Relaxed structures: Fm-3m ScSb(100) on P63/mmc LaSeF(10-10)

2 cells of ScSb(100) on 1 of LaSeF(10-10), with [011] along [1-210]; the film is strained by +1.3% and −1.3% in the plane and +0.2% along its normal. The learned potential PET-MAD placed the film on the substrate, for up to three pairs of terminations. DFT then relaxed up to 6 Å on each side of the interface, with the rest of the substrate held and the rest of the film rigid, and the same atoms of each slab alone.

The interface (10 F, 10 La, 8 Sb, 8 Sc and 10 Se atoms), relaxed in r2SCAN+rVV10:
46
Lattice="4.2054 0 0 0 8.193 0 0 0 43.2" pbc="T T F"
F 0 2.047 6.512
La 2.102 2.048 7.723
Se 0.001 4.127 8.879
Se 0 8.161 8.88
F 2.104 2.046 10.082
La 2.102 6.142 10.073
La 0.001 2.049 11.29
F 0.001 6.142 11.315
Se 2.099 4.101 12.514
Se 2.099 8.185 12.513
F 0 2.048 13.728
La 0 6.145 13.728
La 2.103 2.048 14.942
F 2.103 6.145 14.942
Se 0 0 16.156
Se 0 4.096 16.156
F 2.103 2.048 17.37
La 2.103 6.145 17.37
La 0 2.048 18.584
F 0 6.145 18.584
Se 2.102 0.01 19.807
Se 2.102 4.088 19.806
F 4.204 2.045 21.016
La 4.203 6.145 21.01
La 2.101 2.05 22.233
F 2.1 6.146 22.208
Se 4.203 0.032 23.47
Se 4.203 4.066 23.469
La 2.098 6.146 24.563
F 4.2 6.143 25.829
Sb 2.097 0.025 27.62
Sb 2.097 4.063 27.62
Sc 4.2 2.044 27.849
Sc 4.2 6.14 27.853
Sc 2.096 4.1 30.617
Sc 2.097 8.179 30.618
Sb 4.199 2.043 30.712
Sb 4.199 6.14 30.752
Sb 2.097 4.091 33.574
Sb 2.097 8.187 33.574
Sc 4.201 2.042 33.666
Sc 4.201 6.139 33.666
Sc 2.095 0.001 36.401
Sc 2.095 4.097 36.401
Sb 4.2 2.045 36.7
Sb 4.2 6.142 36.7

The strained slab of Fm-3m ScSb(100) alone (8 Sb and 8 Sc atoms), relaxed in r2SCAN+rVV10:
16
Lattice="4.2054 0 0 0 8.193 0 0 0 22.4" pbc="T T F"
Sb 2.097 4.094 6.668
Sb 2.097 8.191 6.668
Sc 4.199 2.046 6.938
Sc 4.199 6.142 6.938
Sc 2.096 4.091 9.667
Sc 2.096 8.188 9.667
Sb 4.199 2.043 9.79
Sb 4.199 6.14 9.79
Sb 2.095 4.087 12.627
Sb 2.095 8.183 12.627
Sc 4.199 2.038 12.72
Sc 4.199 6.135 12.72
Sc 2.093 4.093 15.455
Sc 2.093 8.19 15.455
Sb 4.198 2.042 15.754
Sb 4.198 6.138 15.754
